Relaxed structures: Fm-3m Cu(100) on P4/nmm BaHI(001)

17 cells of Cu(100) on 5 of BaHI(001), with [053] along [120]; the film is strained by +1.3% and +1.3% in the plane and −1.9% along its normal. The learned potential PET-MAD placed the film on the substrate, for up to three pairs of terminations. DFT then relaxed up to 6 Å on each side of the interface, with the rest of the substrate held and the rest of the film rigid, and the same atoms of each slab alone.

The interface (Ba30Cu119H30I30), relaxed in r2SCAN+rVV10:
209
Lattice="4.7147 9.4294 0 -9.4294 4.7147 0 0 0 48" pbc="T T F"
I -7.072 4.715 7.376
I -2.358 4.715 7.376
I 2.357 4.715 7.376
I -2.358 9.429 7.376
I 2.357 9.429 7.376
Ba -4.715 2.358 8.787
Ba 0 2.358 8.787
Ba -4.715 7.073 8.787
Ba 0 7.073 8.787
Ba -4.715 11.787 8.787
H 0 -0.001 10.086
H -2.364 2.355 10.087
H -4.715 4.714 10.086
H 0 4.714 10.086
H -7.078 7.069 10.087
H -2.363 7.069 10.087
H 2.351 7.069 10.087
H -4.715 9.429 10.086
H 0 9.429 10.086
H -2.364 11.784 10.087
Ba -7.077 4.716 11.411
Ba -2.362 4.716 11.411
Ba 2.353 4.716 11.411
Ba -2.362 9.431 11.411
Ba 2.353 9.431 11.411
I -4.715 2.357 12.68
I 0 2.357 12.68
I -4.715 7.072 12.68
I 0 7.072 12.68
I -4.715 11.787 12.68
I -7.072 4.715 15.122
I -2.357 4.715 15.122
I 2.357 4.715 15.122
I -2.357 9.429 15.122
I 2.357 9.429 15.122
Ba -4.715 2.357 16.419
Ba 0 2.357 16.419
Ba -4.715 7.072 16.419
Ba 0 7.072 16.419
Ba -4.715 11.787 16.419
H 0 0 17.751
H -2.357 2.357 17.751
H -4.715 4.715 17.751
H 0 4.715 17.751
H -7.072 7.072 17.751
H -2.357 7.072 17.751
H 2.357 7.072 17.751
H -4.715 9.429 17.751
H 0 9.429 17.751
H -2.357 11.787 17.751
Ba -7.072 4.715 19.083
Ba -2.357 4.715 19.083
Ba 2.357 4.715 19.083
Ba -2.357 9.429 19.083
Ba 2.357 9.429 19.083
I -4.715 2.357 20.38
I 0 2.357 20.38
I -4.715 7.072 20.38
I 0 7.072 20.38
I -4.715 11.787 20.38
I -7.072 4.715 22.822
I -2.357 4.715 22.822
I 2.357 4.715 22.822
I -2.357 9.429 22.822
I 2.357 9.429 22.822
Ba -4.716 2.357 24.063
Ba -0.003 2.359 24.072
Ba -4.713 7.073 24.063
Ba 0 7.076 24.065
Ba -4.716 11.787 24.064
H -2.385 2.351 25.385
H -4.714 4.712 25.401
H -0.009 4.742 25.382
H -7.051 7.081 25.377
H -2.351 7.068 25.388
H 2.357 7.076 25.404
H -4.721 9.426 25.386
H 0.006 9.438 25.392
H -2.363 11.793 25.387
H -4.711 14.123 25.381
Ba -7.059 4.722 26.705
Ba -2.373 4.712 26.712
Ba 2.35 4.73 26.709
Ba -2.357 9.432 26.688
Ba 2.36 9.421 26.721
I 0.001 2.357 27.723
I -4.712 7.113 27.851
I -0.038 7.079 27.868
I -4.68 11.782 27.859
I -0.011 11.759 27.872
Cu -0.008 2.442 30.369
Cu -2.499 3.011 30.41
Cu -5.023 3.564 30.352
Cu -7.497 4.127 30.429
Cu 0.57 4.929 30.414
Cu -1.945 5.457 30.427
Cu -4.42 6.016 30.352
Cu -6.944 6.579 30.412
Cu 1.122 7.457 30.353
Cu -1.418 7.988 30.364
Cu -3.883 8.555 30.365
Cu -6.412 9.089 30.43
Cu 4.133 9.374 30.416
Cu 1.686 9.925 30.427
Cu -0.846 10.452 30.356
Cu -3.316 11.026 30.357
Cu -5.855 11.57 30.353
Cu -1.531 1.484 32.11
Cu -4.042 2.022 32.101
Cu 1.516 3.391 32.109
Cu -0.96 3.96 32.109
Cu -3.495 4.513 32.09
Cu -5.949 5.072 32.09
Cu -8.482 5.63 32.109
Cu 2.072 5.925 32.093
Cu -0.42 6.471 32.103
Cu -2.918 7.013 32.093
Cu -5.401 7.563 32.102
Cu 2.629 8.379 32.091
Cu 0.126 8.955 32.092
Cu -2.364 9.51 32.06
Cu -4.857 10.063 32.091
Cu -1.811 11.997 32.089
Cu -4.308 12.545 32.101
Cu -0.007 2.437 33.881
Cu -2.51 3 33.863
Cu -5.007 3.543 33.868
Cu -7.494 4.103 33.859
Cu 0.556 4.939 33.863
Cu -1.949 5.484 33.861
Cu -4.438 6.043 33.869
Cu -6.934 6.588 33.862
Cu 1.1 7.437 33.869
Cu -1.4 7.989 33.862
Cu -3.883 8.543 33.861
Cu -6.388 9.093 33.86
Cu 4.145 9.364 33.862
Cu 1.66 9.924 33.86
Cu -0.845 10.474 33.862
Cu -3.33 11.028 33.862
Cu -5.829 11.582 33.869
Cu -1.532 1.466 35.628
Cu -4.029 2.02 35.628
Cu 1.518 3.407 35.628
Cu -0.978 3.962 35.628
Cu -3.474 4.516 35.628
Cu -5.97 5.071 35.628
Cu -8.466 5.626 35.628
Cu 2.073 5.903 35.628
Cu -0.423 6.458 35.628
Cu -2.919 7.012 35.628
Cu -5.415 7.567 35.628
Cu 2.627 8.399 35.628
Cu 0.131 8.954 35.628
Cu -2.365 9.508 35.628
Cu -4.861 10.063 35.628
Cu -1.81 12.005 35.628
Cu -4.306 12.559 35.628
Cu -0.007 2.437 37.346
Cu -2.503 2.991 37.346
Cu -4.999 3.546 37.346
Cu -7.495 4.101 37.346
Cu 0.548 4.933 37.346
Cu -1.948 5.487 37.346
Cu -4.444 6.042 37.346
Cu -6.94 6.597 37.346
Cu 1.102 7.429 37.346
Cu -1.394 7.983 37.346
Cu -3.89 8.538 37.346
Cu -6.386 9.093 37.346
Cu 4.153 9.37 37.346
Cu 1.657 9.925 37.346
Cu -0.839 10.479 37.346
Cu -3.335 11.034 37.346
Cu -5.831 11.589 37.346
Cu -1.534 1.464 39.094
Cu -4.03 2.018 39.094
Cu 1.517 3.405 39.094
Cu -0.979 3.96 39.094
Cu -3.475 4.514 39.094
Cu -5.971 5.069 39.094
Cu -8.467 5.624 39.094
Cu 2.071 5.901 39.094
Cu -0.424 6.456 39.094
Cu -2.92 7.01 39.094
Cu -5.417 7.565 39.094
Cu 2.626 8.397 39.094
Cu 0.13 8.952 39.094
Cu -2.366 9.506 39.094
Cu -4.862 10.061 39.094
Cu -1.811 12.002 39.094
Cu -4.307 12.557 39.094
Cu -0.008 2.434 40.779
Cu -2.504 2.988 40.779
Cu -5 3.543 40.779
Cu -7.496 4.098 40.779
Cu 0.547 4.93 40.779
Cu -1.949 5.484 40.779
Cu -4.445 6.039 40.779
Cu -6.941 6.594 40.779
Cu 1.102 7.426 40.779
Cu -1.394 7.981 40.779
Cu -3.89 8.535 40.779
Cu -6.386 9.09 40.779
Cu 4.152 9.367 40.779
Cu 1.656 9.922 40.779
Cu -0.84 10.476 40.779
Cu -3.336 11.031 40.779
Cu -5.832 11.586 40.779

The strained slab of Fm-3m Cu(100) alone (Cu119), relaxed in r2SCAN+rVV10:
119
Lattice="4.7147 9.4294 0 -9.4294 4.7147 0 0 0 24" pbc="T T F"
Cu -0.007 2.44 6.779
Cu -2.503 2.994 6.779
Cu -4.999 3.549 6.779
Cu -7.495 4.104 6.779
Cu 0.548 4.936 6.779
Cu -1.948 5.49 6.779
Cu -4.444 6.045 6.779
Cu -6.94 6.6 6.779
Cu 1.103 7.432 6.779
Cu -1.394 7.986 6.779
Cu -3.89 8.541 6.779
Cu -6.386 9.096 6.779
Cu 4.153 9.373 6.779
Cu 1.657 9.928 6.779
Cu -0.839 10.482 6.779
Cu -3.335 11.037 6.779
Cu -5.831 11.592 6.779
Cu -1.532 1.469 8.473
Cu -4.028 2.024 8.472
Cu 1.519 3.41 8.473
Cu -0.977 3.965 8.473
Cu -3.474 4.52 8.472
Cu -5.969 5.074 8.472
Cu -8.466 5.629 8.473
Cu 2.073 5.907 8.473
Cu -0.423 6.461 8.473
Cu -2.919 7.016 8.472
Cu -5.415 7.571 8.472
Cu 2.628 8.402 8.473
Cu 0.132 8.957 8.472
Cu -2.364 9.512 8.472
Cu -4.86 10.067 8.472
Cu -1.809 12.008 8.472
Cu -4.306 12.562 8.473
Cu -0.007 2.44 10.239
Cu -2.503 2.995 10.239
Cu -4.999 3.549 10.239
Cu -7.495 4.104 10.239
Cu 0.548 4.936 10.239
Cu -1.948 5.491 10.239
Cu -4.444 6.045 10.239
Cu -6.94 6.6 10.239
Cu 1.103 7.432 10.239
Cu -1.394 7.987 10.239
Cu -3.889 8.541 10.239
Cu -6.385 9.096 10.239
Cu 4.153 9.373 10.239
Cu 1.657 9.928 10.239
Cu -0.839 10.483 10.239
Cu -3.335 11.037 10.239
Cu -5.831 11.592 10.239
Cu -1.532 1.469 12.001
Cu -4.028 2.024 12.001
Cu 1.519 3.411 12.001
Cu -0.977 3.965 12.001
Cu -3.473 4.52 12.001
Cu -5.97 5.075 12.001
Cu -8.466 5.629 12.001
Cu 2.073 5.907 12.001
Cu -0.423 6.461 12.001
Cu -2.919 7.016 12.001
Cu -5.415 7.571 12.001
Cu 2.628 8.403 12.001
Cu 0.132 8.957 12.001
Cu -2.364 9.512 12.001
Cu -4.86 10.067 12.001
Cu -1.809 12.008 12.001
Cu -4.305 12.563 12.001
Cu -0.007 2.44 13.719
Cu -2.503 2.995 13.719
Cu -4.999 3.55 13.719
Cu -7.495 4.104 13.719
Cu 0.548 4.936 13.719
Cu -1.948 5.491 13.719
Cu -4.444 6.046 13.719
Cu -6.94 6.6 13.719
Cu 1.103 7.432 13.719
Cu -1.393 7.987 13.719
Cu -3.889 8.542 13.719
Cu -6.385 9.096 13.719
Cu 4.154 9.374 13.719
Cu 1.657 9.928 13.719
Cu -0.839 10.483 13.719
Cu -3.335 11.038 13.719
Cu -5.831 11.592 13.719
Cu -1.533 1.467 15.467
Cu -4.029 2.022 15.467
Cu 1.517 3.409 15.467
Cu -0.979 3.963 15.467
Cu -3.475 4.518 15.467
Cu -5.971 5.073 15.467
Cu -8.467 5.627 15.467
Cu 2.072 5.905 15.467
Cu -0.424 6.459 15.467
Cu -2.92 7.014 15.467
Cu -5.416 7.569 15.467
Cu 2.627 8.401 15.467
Cu 0.131 8.955 15.467
Cu -2.365 9.51 15.467
Cu -4.861 10.065 15.467
Cu -1.811 12.006 15.467
Cu -4.307 12.561 15.467
Cu -0.007 2.437 17.152
Cu -2.503 2.992 17.152
Cu -4.999 3.547 17.152
Cu -7.495 4.101 17.152
Cu 0.547 4.933 17.152
Cu -1.948 5.488 17.152
Cu -4.444 6.043 17.152
Cu -6.94 6.597 17.152
Cu 1.102 7.429 17.152
Cu -1.394 7.984 17.152
Cu -3.89 8.539 17.152
Cu -6.386 9.093 17.152
Cu 4.153 9.371 17.152
Cu 1.657 9.925 17.152
Cu -0.839 10.48 17.152
Cu -3.335 11.035 17.152
Cu -5.831 11.589 17.152
